Relaxed crystal structures

CoIrO4 (Cmmm), relaxed in r2SCAN:
{"group": "Cmmm", "cell": {"a": 6.155, "b": 6.21, "c": 3.013}, "sites": [["Co", "2a", 0, 0, 0], ["Ir", "2c", 0.5, 0, 0.5], ["O", "4h", 0.1894, 0, 0.5], ["O", "4i", 0, 0.2994, 0]]}
